Relaxed structures from a DFT study of these cases:
- an O vacancy with 2 N in place of 2 O beside it near the interface of amorphous Al2O3 on amorphous InGaZnO4
- an O vacancy near the interface of amorphous Al2O3 on amorphous InGaZnO4

They can include metastable forms and reference structures, such as a clean host or a free molecule. Learned potentials proposed many of the starting structures, and made any amorphous part.

A periodic cell (Al52Ga20In20N2O155Zn20, charge -2), relaxed in r2SCAN:
269
Lattice="11 0 0 0 11 0 0 0 25.6374" pbc="T T T"
O 7.59 9.483 0.244
O 0.296 9.916 0.232
Ga 8.295 3.738 0.298
In 2.572 3.947 0.478
Zn 6.881 0.245 0.61
Zn 3.614 0.527 0.697
O 5.728 7.175 0.652
Ga 5.7 5.291 1.087
O 8.968 5.318 1.07
In 3.594 7.511 1.077
O 1.397 7.704 1.115
In 9.43 9.091 1.09
O 5.868 3.232 1.17
In 10.95 6.133 1.155
O 3.842 5.388 1.297
O 3.367 9.753 1.549
O 3.09 2.213 1.613
O 9.072 2.655 1.598
Zn 10.973 2.877 1.636
O 0.415 0.961 1.74
Zn 1.497 9.632 1.826
O 5.651 0.305 2.162
O 0.921 4.454 2.168
O 9.685 7.502 2.538
Ga 5.823 2.079 2.552
O 8.871 10.521 2.583
O 6.418 5.544 2.87
Zn 8.465 5.764 2.945
Ga 10.444 0.289 3.142
O 4.378 7.693 3.082
Ga 2.885 2.007 3.409
In 4.384 9.881 3.414
Zn 8.858 2.814 3.52
O 0.468 9.694 3.496
O 1.143 6.702 3.673
O 7.188 1.941 3.779
O 4.635 2.653 3.878
Ga 1.371 4.848 3.947
Zn 5.046 4.67 4.021
Ga 10.804 7.935 3.959
O 2.957 0.315 4.057
O 9.312 4.511 4.246
O 1.67 2.969 4.345
Zn 2.959 7.097 4.28
In 6.109 7.334 4.304
O 6.176 9.41 4.342
In 7.596 10.908 4.341
O 10.102 1.46 4.499
O 3.237 5.156 4.541
Zn 1.702 10.15 5
O 7.978 6.896 5.05
O 3.075 8.818 5.118
Ga 5.699 2.352 5.523
O 6.228 4.133 5.519
Zn 0.082 2.862 5.626
O 10.716 8.056 5.748
O 0.822 4.848 5.828
O 8.914 10.122 5.756
O 6.621 0.871 6.013
In 8.281 4.963 5.983
O 5.107 6.78 6.108
In 2.757 3.97 6.322
O 4.096 2.252 6.542
Zn 0.327 6.468 6.724
In 8.759 8.21 6.694
O 0.978 10.678 6.718
In 3.962 8.271 6.943
In 9.929 0.484 6.951
Zn 2.719 0.869 7.107
O 9.665 2.614 7.06
O 1.437 2.492 7.152
O 4.185 10.364 7.338
Zn 5.631 5.395 7.446
O 9.46 6.217 7.389
O 1.835 7.578 7.57
O 7.395 4.475 7.824
O 6.998 8.75 7.772
Ga 0.896 9.177 7.833
In 6.396 10.8 7.761
O 3.965 4.47 7.934
O 8.396 0.382 8.41
O 10.174 8.899 8.432
In 8.009 2.573 8.544
Ga 4.356 2.702 8.515
O 6.009 1.871 8.623
In 0.201 3.08 8.79
O 3.288 1.147 9.091
Zn 8.553 5.527 9.055
O 4.196 8.288 9.053
O 10.906 0.994 9.172
Ga 3.868 10.184 9.246
O 1.951 9.711 9.33
O 5.885 6.076 9.357
Zn 2.283 7.56 9.571
O 9.408 3.822 9.654
In 6.291 8.139 9.666
O 5.673 10.375 9.848
Zn 1.573 0.509 9.989
O 1.67 3.89 9.978
Ga 9.998 7.952 10.052
O 8.315 7.134 10.166
O 4.494 3.394 10.333
In 9.377 0.242 10.402
O 0.488 6.947 10.358
Ga 4.693 5.241 10.47
Zn 5.983 1.317 10.583
O 7.896 1.724 10.61
O 3.196 6.396 10.796
Ga 2.851 2.967 11.167
O 9.804 9.389 11.238
O 2.061 1.38 11.594
In 1.246 5.36 11.582
In 8.979 3.026 11.815
O 3.42 9.37 11.826
Zn 7.427 6.499 11.962
O 5.925 8.352 11.966
O 5.372 5.826 12.145
Ga 4.229 7.445 12.052
O 10.862 3.778 12.182
O 10.112 1.051 12.305
O 5.151 1.27 12.262
O 8.166 4.859 12.446
O 2.839 4.206 12.487
Zn 4.943 10.404 12.462
Ga 0.843 1.264 12.959
Ga 9.806 8.999 13.053
O 8.305 7.881 13.216
Ga 2.263 9.128 13.289
Zn 4.478 4.487 13.502
O 3.174 7.413 13.513
O 0.506 8.279 13.45
Ga 5.808 2.42 13.635
N 7.755 2.471 13.724
O 0.754 5.607 13.695
Ga 6.676 8.472 13.814
O 1.451 10.766 13.842
Al 0.075 4.035 13.915
O 6.204 10.215 14.037
Al 8.005 4.293 14.101
O 0.905 2.531 14.276
O 9.522 10.094 14.5
Al 0.623 6.986 14.702
In 9.069 1.193 14.807
O 9.593 4.092 14.884
O 7.389 5.686 15.009
O 3.051 9.279 15.101
O 5.675 7.704 15.237
O 5.26 1.534 15.308
O 4.111 5.727 15.27
Al 3.628 7.543 15.304
Al 6.085 0.028 15.604
O 10.134 7.26 15.609
Al 1.851 10.466 15.588
O 3.012 3.391 15.816
O 1.963 6.811 15.805
Al 5.778 5.721 15.94
Al 9.794 9.043 15.926
Al 1.356 2.525 16.066
Al 2.508 5.071 16.093
Al 8.524 6.56 16.149
O 7.733 0.287 16.233
O 2.164 0.988 16.296
O 8.158 8.402 16.274
O 10.496 1.918 16.376
Al 4.574 2.79 16.435
O 0.709 4.274 16.36
O 0.41 9.686 16.37
Al 9.862 3.63 16.686
N 5.713 4.132 16.804
O 5.467 9.861 16.788
Al 6.504 8.373 16.906
O 8.163 2.756 17.225
O 8.879 5.145 17.215
O 6.76 6.588 17.314
O 3.973 7.709 17.292
Al 7.262 4.184 17.643
O 2.681 10.18 17.745
Al 7.891 1.131 17.775
Al 4.159 9.363 17.844
O 4.234 1.851 17.909
O 2.59 5.238 17.873
Al 2.585 1.041 18.144
O 1.505 2.543 18.101
Al 0.941 9.596 18.087
Al 2.736 6.911 18.309
O 10.291 3.513 18.533
Al 1.121 4.337 18.476
O 1.365 7.962 18.554
O 10.192 9.107 18.633
O 6.482 0.582 18.686
Al 10.872 1.815 18.723
O 6.765 8.613 18.703
O 9.317 0.813 18.765
O 0.086 5.769 18.837
O 0.826 0.208 18.874
Al 7.206 6.87 19.095
Al 9.428 5.066 19.198
O 7.478 4.741 19.333
O 8.931 6.866 19.338
Al 10.693 7.448 19.27
Al 5.074 1.541 19.459
O 4.549 9.383 19.637
Al 9.482 10.319 19.689
Al 6.377 10.032 19.798
O 3.283 0.911 19.932
O 3.447 6.8 19.94
O 1.84 4.283 20.291
O 5.953 6.438 20.293
O 5.962 2.83 20.435
O 0.417 1.917 20.51
O 7.985 10.224 20.539
Al 0.975 0.206 20.748
Al 6.163 4.662 20.724
Al 4.84 7.797 20.727
O 5.543 0.387 20.894
O 9.77 4.734 20.939
O 2.052 9.752 20.865
Al 2.934 5.492 20.996
O 0.112 7.469 21.002
Al 3.733 10.486 20.95
O 10.432 10.395 21.129
Al 1.315 3.045 21.439
O 6.197 8.802 21.477
O 4.371 4.612 21.592
Al 6.582 1.697 21.79
Al 0.068 5.781 21.803
Al 1.667 8.166 21.768
O 3.624 8.263 22.014
O 1.844 6.285 22.147
Al 7.594 9.631 22.146
O 8.257 2.355 22.227
O 7.185 4.884 22.271
Al 8.861 4.205 22.366
O 2.697 2.483 22.488
O 1.021 0.451 22.574
O 0.457 3.996 22.629
O 3.857 10.938 22.761
Al 4.144 3.418 22.885
Al 10.616 10.243 22.898
O 6.994 0.124 23.013
O 9.054 9.083 23.01
O 5.62 2.459 23.099
O 9.804 5.947 23.099
Al 2.484 0.889 23.324
O 0.757 8.836 23.281
O 5.034 6.441 23.606
Al 4.157 7.911 23.631
Al 6.587 5.762 23.696
Al 5.348 10.825 23.708
Al 8.694 1.718 23.845
Al 9.291 7.467 23.769
O 9.993 0.536 24.194
O 9.311 3.541 24.18
O 7.59 7.163 24.195
Al 0.094 3.942 24.315
O 5.376 9.129 24.26
O 4.059 3.511 24.66
O 2.84 8.041 24.759
O 2.178 0.566 24.991
Al 5.716 2.68 24.989
Al 1.055 8.386 25.013
O 6.693 4.597 25.073
O 5.186 0.847 25.154
O 7.5 1.96 25.159
O 0.994 5.152 25.204
O 10.261 7.672 25.246
Al 6.578 8.222 25.207
O 0.574 2.584 25.337
Al 0.462 0.75 25.506

A periodic cell (Al52Ga20In20N2O155Zn20, charge -2), relaxed in r2SCAN:
269
Lattice="11 0 0 0 11 0 0 0 25.6374" pbc="T T T"
O 7.606 9.484 0.193
O 0.32 9.918 0.199
Ga 8.317 3.768 0.304
In 2.58 3.951 0.475
O 5.728 7.168 0.634
Zn 7.033 0.268 0.728
Zn 3.603 0.545 0.712
In 9.443 9.097 1.039
Ga 5.703 5.285 1.077
O 8.974 5.343 1.088
In 3.599 7.515 1.079
O 1.41 7.723 1.124
O 5.852 3.231 1.154
In 10.962 6.151 1.201
O 3.847 5.389 1.279
O 3.088 2.218 1.629
O 9.105 2.671 1.579
Zn 0.004 2.889 1.636
O 3.359 9.797 1.572
O 0.414 0.965 1.718
Zn 1.48 9.651 1.838
O 0.953 4.464 2.154
O 5.803 0.295 2.317
O 8.772 10.648 2.382
O 9.625 7.561 2.525
Ga 5.791 2.127 2.564
O 6.392 5.532 2.854
Zn 8.441 5.827 2.969
Ga 10.348 0.316 3.063
O 4.297 7.683 3.079
Ga 2.822 2.043 3.427
Zn 8.851 2.894 3.488
O 0.368 9.732 3.461
In 4.268 9.873 3.484
O 1.012 6.719 3.646
O 7.174 2.087 3.773
O 4.577 2.695 3.866
Zn 4.976 4.708 3.991
Ga 1.311 4.877 3.954
Ga 10.706 7.988 3.977
O 2.879 0.357 4.093
In 7.364 10.929 4.102
O 9.368 4.557 4.245
Zn 2.838 7.121 4.23
In 6.032 7.308 4.304
O 10.089 1.485 4.449
O 1.6 3.01 4.351
O 6.034 9.372 4.417
O 3.177 5.2 4.541
O 7.937 6.871 4.989
Zn 1.579 10.207 5.001
O 2.925 8.835 5.083
O 8.757 10.073 5.439
Ga 5.634 2.428 5.504
O 6.151 4.21 5.532
Zn 0.049 3.009 5.636
O 10.65 8.141 5.778
O 6.469 0.867 5.856
O 0.807 4.945 5.855
In 8.277 4.953 5.979
O 5.042 6.815 6.129
In 2.724 4.091 6.383
In 9.733 0.584 6.46
O 4.035 2.341 6.546
In 8.637 8.248 6.582
O 0.807 10.777 6.694
Zn 0.244 6.534 6.764
In 3.821 8.275 6.904
O 9.598 2.703 6.96
Zn 2.597 0.968 7.057
O 1.385 2.584 7.162
O 4.082 10.41 7.242
Zn 5.612 5.401 7.397
O 9.374 6.303 7.404
O 1.712 7.674 7.598
In 6.276 10.841 7.612
O 7.362 4.475 7.819
O 6.967 8.844 7.758
Ga 0.749 9.284 7.829
O 3.947 4.519 8.026
O 8.346 0.443 8.084
In 8.014 2.576 8.491
Ga 4.318 2.719 8.5
O 5.987 1.878 8.559
O 10.052 9.039 8.573
In 0.154 3.068 8.807
O 4.135 8.343 9.023
O 3.205 1.21 9.069
Zn 8.499 5.526 9.053
Ga 3.755 10.255 9.103
O 5.88 6.103 9.327
O 1.876 9.783 9.294
O 10.835 1.112 9.48
Zn 2.232 7.628 9.578
In 6.264 8.15 9.599
O 9.35 3.803 9.668
O 5.492 10.446 9.88
In 9.243 10.9 9.935
O 1.685 3.842 9.986
Zn 1.514 0.519 10.091
Ga 9.963 7.909 10.104
O 8.281 7.099 10.237
O 4.542 3.366 10.37
Ga 4.687 5.243 10.403
O 0.472 6.924 10.351
Zn 5.999 1.401 10.501
O 7.957 1.501 10.558
O 3.181 6.384 10.76
Ga 2.873 2.934 11.158
O 9.841 9.385 11.28
In 1.183 5.3 11.504
O 2.142 1.343 11.69
In 9.035 2.81 11.786
O 3.183 9.237 11.781
Zn 4.785 10.331 11.884
Zn 7.501 6.378 12.012
Ga 4.175 7.52 11.95
O 5.771 8.566 12.035
O 5.381 5.888 12.107
O 5.137 1.164 12.208
O 10.86 3.71 12.151
O 8.119 4.658 12.442
O 2.811 4.183 12.481
O 10.132 1.095 12.784
Ga 0.939 1.25 13.077
Ga 9.785 8.964 13.07
O 8.219 7.885 13.191
Ga 2.211 9.089 13.346
Zn 3.975 5.245 13.457
O 3.286 7.266 13.531
O 0.516 8.224 13.475
Ga 6.187 1.406 13.656
O 0.743 5.56 13.655
N 7.76 2.334 13.788
Ga 6.624 8.617 13.77
Al 0.099 3.97 13.871
O 1.504 10.736 13.947
Al 8.027 4.148 14.114
O 6.419 10.424 14.153
O 1.067 2.591 14.319
O 9.535 9.965 14.567
Al 0.653 6.913 14.695
In 9.252 1.093 14.799
O 9.632 3.968 14.877
O 7.433 5.598 14.991
O 3.085 9.202 15.085
O 5.725 7.765 15.223
O 4.199 5.709 15.347
O 5.32 1.43 15.365
Al 3.702 7.528 15.354
O 10.181 7.177 15.616
Al 1.942 10.415 15.681
O 2.017 6.737 15.774
Al 6.216 10.988 15.841
O 3.09 3.385 15.859
Al 5.87 5.628 15.965
Al 9.852 8.957 15.984
Al 1.43 2.507 16.101
Al 8.576 6.489 16.13
Al 2.522 5.029 16.174
O 7.889 0.229 16.334
O 2.248 0.973 16.326
O 10.593 1.877 16.396
Al 4.63 2.725 16.448
O 0.763 4.253 16.432
O 8.226 8.303 16.352
O 0.466 9.626 16.409
Al 9.926 3.574 16.706
N 5.818 4.024 16.758
Al 6.556 8.296 16.927
O 5.513 9.786 16.867
O 8.922 5.091 17.21
O 8.257 2.704 17.271
O 6.756 6.515 17.321
O 3.995 7.661 17.314
Al 7.332 4.114 17.658
O 2.727 10.123 17.705
Al 8 1.096 17.851
O 4.303 1.801 17.929
O 2.646 5.209 17.93
Al 4.195 9.298 17.904
O 1.578 2.517 18.14
Al 0.984 9.555 18.125
Al 2.644 1.005 18.175
Al 2.785 6.875 18.373
Al 1.161 4.304 18.516
O 10.351 3.474 18.562
O 1.412 7.923 18.586
O 6.547 0.531 18.689
O 6.807 8.538 18.727
O 10.237 9.071 18.661
O 9.407 0.785 18.841
Al 10.949 1.783 18.763
O 0.125 5.738 18.85
O 0.909 0.177 18.89
Al 7.241 6.799 19.113
Al 9.477 5.024 19.22
O 7.514 4.697 19.337
O 8.967 6.815 19.345
Al 10.726 7.407 19.294
Al 5.133 1.478 19.485
O 4.591 9.326 19.665
Al 9.529 10.272 19.732
Al 6.428 9.963 19.823
O 3.352 0.843 19.941
O 3.496 6.765 19.988
O 1.868 4.267 20.323
O 5.987 6.379 20.307
O 0.479 1.884 20.536
O 6.01 2.776 20.452
O 8.03 10.183 20.565
Al 6.193 4.608 20.746
Al 1.028 0.172 20.776
Al 4.897 7.746 20.773
O 5.599 0.326 20.901
O 2.09 9.716 20.869
O 9.809 4.695 20.956
Al 2.974 5.459 21.04
O 0.147 7.432 21.018
Al 3.784 10.422 20.998
O 10.488 10.359 21.153
Al 1.349 3.025 21.471
O 6.258 8.748 21.482
O 4.409 4.558 21.6
Al 6.621 1.641 21.823
Al 0.108 5.752 21.83
Al 1.698 8.145 21.79
O 3.67 8.286 22.022
O 8.287 2.328 22.244
O 1.89 6.275 22.175
Al 7.625 9.604 22.181
O 7.21 4.852 22.279
Al 8.885 4.184 22.383
O 2.733 2.455 22.488
O 1.068 0.419 22.591
O 0.507 3.996 22.65
O 3.91 10.932 22.793
Al 4.181 3.375 22.901
Al 10.652 10.224 22.925
O 7.015 0.095 23.032
O 9.095 9.066 23.026
O 5.643 2.402 23.121
O 9.825 5.925 23.103
Al 2.526 0.873 23.338
O 0.792 8.815 23.284
O 5.054 6.428 23.548
Al 4.183 7.901 23.643
Al 6.605 5.75 23.694
Al 9.313 7.444 23.778
Al 5.386 10.821 23.78
Al 8.73 1.724 23.872
O 10.025 0.538 24.191
O 9.337 3.542 24.181
O 7.606 7.152 24.185
Al 0.114 3.964 24.333
O 5.395 9.109 24.26
O 4.081 3.485 24.665
O 2.861 8.028 24.76
O 2.2 0.574 24.997
Al 5.737 2.645 25.015
Al 1.076 8.373 25.02
O 6.715 4.596 25.071
O 5.227 0.822 25.236
O 7.53 1.956 25.175
O 1.001 5.18 25.215
O 10.291 7.657 25.24
Al 6.598 8.213 25.209
O 0.607 2.595 25.328
Al 0.483 0.758 25.5

A periodic cell (Al52Ga20In20N2O155Zn20, charge +1, net moment 1 μB), relaxed in r2SCAN:
269
Lattice="11 0 0 0 11 0 0 0 25.6374" pbc="T T T"
O 7.6 9.499 0.241
Ga 8.297 3.75 0.334
O 0.29 9.932 0.259
In 2.583 3.961 0.51
O 5.719 7.188 0.646
Zn 6.95 0.264 0.686
Zn 3.581 0.539 0.694
Ga 5.709 5.309 1.094
O 8.988 5.322 1.097
In 3.598 7.524 1.085
O 1.409 7.73 1.137
In 9.43 9.102 1.09
O 5.891 3.241 1.186
In 10.964 6.154 1.176
O 3.854 5.396 1.331
O 3.11 2.209 1.633
O 9.077 2.653 1.627
O 3.368 9.804 1.595
Zn 10.977 2.895 1.658
O 0.421 0.979 1.773
Zn 1.492 9.651 1.848
O 0.938 4.467 2.17
O 5.814 0.286 2.328
O 9.652 7.532 2.548
O 8.823 10.585 2.531
Ga 5.813 2.108 2.571
O 6.419 5.563 2.88
Zn 8.468 5.791 2.958
Ga 10.397 0.31 3.135
O 4.357 7.705 3.089
Ga 2.866 2.021 3.425
Zn 8.852 2.851 3.534
O 0.414 9.714 3.491
In 4.337 9.888 3.474
O 1.073 6.709 3.675
O 7.159 2.06 3.837
O 4.612 2.692 3.877
Zn 5.009 4.7 3.987
Ga 1.348 4.867 3.952
Ga 10.757 7.964 3.975
O 2.948 0.356 4.148
Zn 2.896 7.116 4.219
In 7.457 10.924 4.218
O 1.649 2.996 4.343
O 9.34 4.532 4.271
In 6.082 7.331 4.312
O 10.093 1.449 4.543
O 3.213 5.191 4.55
O 6.083 9.399 4.468
O 7.966 6.904 5.045
Zn 1.636 10.17 4.986
O 2.987 8.816 5.1
Ga 5.723 2.402 5.487
O 6.178 4.208 5.546
Zn 0.075 2.928 5.606
O 8.805 10.095 5.629
O 10.701 8.101 5.776
O 0.819 4.878 5.85
O 6.63 0.913 5.986
In 8.266 4.98 5.981
O 5.103 6.791 6.136
In 2.76 4.019 6.324
O 4.104 2.296 6.522
In 9.825 0.527 6.706
Zn 0.287 6.483 6.726
In 8.722 8.232 6.652
O 0.894 10.717 6.692
In 3.884 8.243 6.897
Zn 2.692 0.903 6.99
O 9.665 2.649 7.038
O 1.449 2.516 7.122
O 4.186 10.36 7.245
Zn 5.617 5.343 7.39
O 9.419 6.247 7.405
O 1.784 7.599 7.574
In 6.38 10.815 7.689
O 7.393 4.448 7.828
O 7.006 8.798 7.789
Ga 0.814 9.201 7.783
O 3.941 4.474 8.001
O 8.401 0.402 8.32
In 8.02 2.555 8.511
Ga 4.329 2.683 8.463
O 10.114 8.915 8.453
O 5.997 1.869 8.591
In 0.185 3.05 8.724
O 3.26 1.151 9.026
Zn 8.54 5.5 9.045
O 4.167 8.287 9.025
Ga 3.804 10.199 9.087
O 10.901 1.024 9.223
O 5.871 6.045 9.341
O 1.921 9.723 9.263
Zn 2.228 7.571 9.556
In 6.262 8.085 9.575
O 9.415 3.799 9.666
O 5.545 10.391 9.881
Zn 1.564 0.514 9.957
O 1.628 3.84 9.986
Ga 9.943 7.922 10.027
O 8.261 7.086 10.206
In 9.365 0.167 10.302
O 0.433 6.915 10.332
O 4.504 3.339 10.367
Ga 4.658 5.215 10.411
Zn 5.94 1.467 10.518
O 7.881 1.659 10.611
O 3.152 6.353 10.77
Ga 2.829 2.941 11.139
O 9.718 9.343 11.235
In 1.114 5.29 11.508
O 2.13 1.319 11.597
In 9.055 2.939 11.747
O 3.229 9.226 11.752
Zn 4.845 10.29 11.847
Zn 7.466 6.409 11.985
Ga 4.16 7.495 11.953
O 5.802 8.508 12.039
O 5.331 5.866 12.123
O 5.178 1.109 12.236
O 10.128 0.973 12.268
O 10.84 3.743 12.28
O 8.008 4.664 12.415
O 2.74 4.133 12.506
Ga 0.853 1.211 12.91
Ga 9.773 8.971 13.041
O 8.232 7.859 13.228
Ga 2.215 9.136 13.288
Zn 3.883 5.241 13.447
O 0.513 8.27 13.378
O 3.253 7.274 13.533
Ga 6.27 1.322 13.648
O 0.761 5.602 13.625
N 7.835 2.293 13.786
Ga 6.63 8.594 13.784
O 1.461 10.757 13.876
Al 0.135 4.02 14.035
Al 8.002 4.134 14.072
O 6.444 10.389 14.207
O 0.815 2.4 14.295
O 9.52 10.025 14.529
Al 0.672 6.985 14.613
In 9.259 1.12 14.884
O 9.554 4.043 14.885
O 7.412 5.582 14.97
O 3.056 9.236 15.047
O 5.723 7.684 15.226
O 5.381 1.442 15.368
O 4.128 5.712 15.354
Al 3.61 7.547 15.366
O 10.194 7.262 15.512
Al 1.904 10.453 15.624
O 3.036 3.393 15.761
Al 5.836 5.801 15.82
O 1.96 6.778 15.767
Al 6.235 10.977 15.899
Al 8.659 6.497 15.977
Al 9.813 9.009 15.978
Al 1.368 2.502 16.051
O 0.705 4.261 16.065
Al 2.428 5.04 16.116
O 2.232 1.003 16.293
O 8.192 8.249 16.325
O 7.907 0.265 16.38
Al 4.525 2.671 16.363
O 0.43 9.687 16.374
O 10.517 1.924 16.477
N 5.785 4.045 16.614
Al 9.867 3.652 16.692
O 5.502 9.737 16.851
Al 6.54 8.249 16.973
O 8.115 2.842 17.236
O 8.919 5.204 17.178
O 3.925 7.672 17.294
O 6.61 6.428 17.377
Al 7.306 4.349 17.639
O 2.705 10.167 17.684
Al 7.935 1.213 17.869
O 4.256 1.9 17.913
O 2.542 5.207 17.875
Al 4.152 9.306 17.894
O 1.533 2.599 18.062
Al 0.955 9.605 18.096
Al 2.602 1.048 18.162
Al 2.715 6.88 18.362
O 10.328 3.558 18.514
O 6.473 0.573 18.635
O 1.371 7.97 18.565
O 10.198 9.132 18.629
Al 10.901 1.835 18.706
Al 1.175 4.32 18.689
O 6.79 8.529 18.735
O 0.876 0.239 18.841
O 9.344 0.883 18.849
O 0.138 5.775 18.903
Al 7.223 6.811 19.179
O 7.491 4.772 19.342
Al 9.476 5.082 19.263
Al 10.706 7.469 19.312
O 8.959 6.857 19.366
Al 5.096 1.531 19.479
O 4.556 9.35 19.648
Al 9.487 10.34 19.708
Al 6.384 9.984 19.821
O 3.324 0.896 19.906
O 3.459 6.759 19.964
O 5.993 2.82 20.445
O 1.896 4.264 20.375
O 5.951 6.403 20.352
O 0.472 1.951 20.476
O 7.99 10.227 20.538
Al 0.993 0.226 20.749
Al 6.156 4.639 20.809
Al 4.853 7.775 20.772
O 5.563 0.369 20.877
O 2.066 9.772 20.86
O 9.798 4.721 20.974
O 0.126 7.488 21.034
Al 3.757 10.48 20.977
Al 2.965 5.499 21.093
O 10.456 10.412 21.126
Al 1.323 3.021 21.52
O 6.22 8.794 21.459
O 4.393 4.588 21.643
Al 6.607 1.674 21.828
Al 1.674 8.198 21.804
Al 0.08 5.8 21.862
O 3.629 8.285 22.023
O 1.851 6.308 22.193
Al 7.602 9.634 22.162
O 8.275 2.357 22.257
O 7.201 4.879 22.307
Al 8.88 4.213 22.416
O 2.718 2.478 22.525
O 1.026 0.502 22.556
O 0.469 4.009 22.669
O 3.88 10.951 22.778
Al 4.163 3.398 22.94
Al 10.623 10.272 22.909
O 6.986 0.121 23.012
O 9.072 9.098 23.009
O 5.628 2.427 23.131
O 9.794 5.959 23.116
Al 2.492 0.88 23.341
O 0.781 8.886 23.298
O 5.038 6.457 23.572
Al 6.591 5.78 23.722
Al 4.164 7.928 23.651
Al 9.291 7.484 23.788
Al 5.361 10.845 23.761
Al 8.725 1.745 23.881
O 10.015 0.552 24.205
O 9.327 3.555 24.212
O 7.591 7.185 24.205
O 5.384 9.139 24.264
Al 0.11 3.953 24.36
O 4.08 3.504 24.703
O 2.846 8.064 24.775
O 2.163 0.548 24.995
Al 5.734 2.671 25.03
Al 1.061 8.412 25.033
O 6.704 4.618 25.098
O 5.21 0.837 25.233
O 7.518 1.966 25.185
O 1.013 5.172 25.225
Al 6.583 8.243 25.223
O 10.28 7.685 25.251
O 0.592 2.591 25.367
Al 0.46 0.761 25.536
